Relaxed crystal structures

Sr2Cr2F10·H2O (Cmce), relaxed in r2SCAN+U:
{"group": "Cmce", "cell": {"a": 7.776, "b": 19.723, "c": 10.746}, "sites": [["Sr", "8e", 0.25, 0.2188, 0.25], ["Sr", "8f", 0, 0.1183, 0.5469], ["Cr", "8e", 0.25, 0.0343, 0.25], ["Cr", "8f", 0, 0.1841, 0.9338], ["O", "8f", 0, 0.085, 0.9546], ["H", "16g", 0.103, 0.0615, 0.9235], ["F", "8f", 0, 0.0308, 0.2128], ["F", "8f", 0, 0.1797, 0.7554], ["F", "8f", 0, 0.1988, 0.1105], ["F", "8f", 0, 0.2191, 0.3998], ["F", "16g", 0.202, 0.1046, 0.3653], ["F", "16g", 0.2104, 0.0339, 0.6271], ["F", "16g", 0.2423, 0.1885, 0.9225]]}

CrSbF10 (P21/c), relaxed in r2SCAN+U:
{"group": "P2_1/c", "cell": {"a": 5.555, "b": 10.165, "c": 12.074, "beta": 99.73}, "sites": [["Cr", "4e", 0.3273, 0.2449, 0.2042], ["Sb", "2a", 0, 0, 0], ["Sb", "2c", 0, 0, 0.5], ["F", "4e", 0.0462, 0.2027, 0.2267], ["F", "4e", 0.0767, 0.5747, 0.6432], ["F", "4e", 0.1379, 0.089, 0.6419], ["F", "4e", 0.1765, 0.6516, 0.048], ["F", "4e", 0.2024, 0.1548, 0.0532], ["F", "4e", 0.2577, 0.0613, 0.4327], ["F", "4e", 0.273, 0.5794, 0.4576], ["F", "4e", 0.4178, 0.173, 0.8255], ["F", "4e", 0.4725, 0.6931, 0.8717], ["F", "4e", 0.48, 0.1054, 0.2469]]}

Na2MgCrF7 (Imma), relaxed in r2SCAN+U:
{"group": "Imma", "cell": {"a": 7.144, "b": 10.188, "c": 7.385}, "sites": [["Na", "4a", 0, 0, 0], ["Na", "4c", 0.25, 0.25, 0.25], ["Mg", "4d", 0.25, 0.25, 0.75], ["Cr", "4b", 0, 0, 0.5], ["F", "4e", 0, 0.25, 0.8461], ["F", "8h", 0, 0.0914, 0.2708], ["F", "16j", 0.1984, 0.1159, 0.5648]]}

Ba4CaCu2Cr4F28 (C2), relaxed in r2SCAN+U:
{"group": "C2", "cell": {"a": 13.845, "b": 5.259, "c": 14.762, "beta": 91.08}, "sites": [["Ba", "4c", 0.1803, 0, 0.3753], ["Ba", "4c", 0.1909, 0.1079, 0.8692], ["Ca", "2a", 0, 0.621, 0], ["Cu", "4c", 0.0039, 0.5471, 0.2522], ["Cr", "4c", 0.1217, 0.0355, 0.6301], ["Cr", "4c", 0.1195, 0.0626, 0.1241], ["F", "4c", -0.0022, 0.0966, 0.4094], ["F", "4c", 0.0097, 0.9823, 0.9087], ["F", "4c", 0.053, 0.4886, 0.8631], ["F", "4c", 0.0648, 0.6007, 0.361], ["F", "4c", 0.0755, 0.8534, 0.733], ["F", "4c", 0.0839, 0.2441, 0.2314], ["F", "4c", 0.1243, 0.3457, 0.0437], ["F", "4c", 0.1452, 0.7566, 0.5648], ["F", "4c", 0.1203, 0.3267, 0.7031], ["F", "4c", 0.1271, 0.7663, 0.1985], ["F", "4c", 0.1595, 0.849, 0.0261], ["F", "4c", 0.1785, 0.2252, 0.5383], ["F", "4c", 0.2494, 0.6173, 0.8428], ["F", "4c", 0.244, 0.9939, 0.6839]]}
